Relaxed crystal structures

LaFe3O6 (C2/m), relaxed in r2SCAN+U:
{"group": "C2/m", "cell": {"a": 5.18, "b": 8.969, "c": 5.991, "beta": 106.35}, "sites": [["La", "2c", 0, 0, 0.5], ["Fe", "2b", 0, 0.5, 0], ["Fe", "4g", 0, 0.1705, 0], ["O", "4i", 0.2203, 0, 0.1911], ["O", "8j", 0.2325, 0.3375, 0.189]]}

CuFe3O6 (C2/m), relaxed in r2SCAN+U:
{"group": "C2/m", "cell": {"a": 5.164, "b": 8.903, "c": 5.844, "beta": 126.93}, "sites": [["Cu", "2d", 0, 0.5, 0.5], ["Fe", "2b", 0, 0.5, 0], ["Fe", "4g", 0, 0.1719, 0], ["O", "4i", 1.0178, 0, 0.2351], ["O", "8j", 0.974, 0.3423, 0.2236]]}

La2CuFeO6 (Fm-3m), relaxed in r2SCAN+U:
{"group": "Fm-3m", "cell": {"a": 7.751}, "sites": [["La", "8c", 0.25, 0.25, 0.25], ["Cu", "4a", 0, 0, 0], ["Fe", "4b", 0.5, 0.5, 0.5], ["O", "24e", 0.2505, 0, 0]]}

La2CuFeO6 (I4/m), relaxed in r2SCAN+U:
{"group": "I4/m", "cell": {"a": 5.468, "c": 7.859}, "sites": [["La", "4d", 0, 0.5, 0.25], ["Cu", "2a", 0, 0, 0], ["Fe", "2b", 0, 0, 0.5], ["O", "4e", 0, 0, 0.2511], ["O", "8h", 0.301, 0.2004, 0]]}
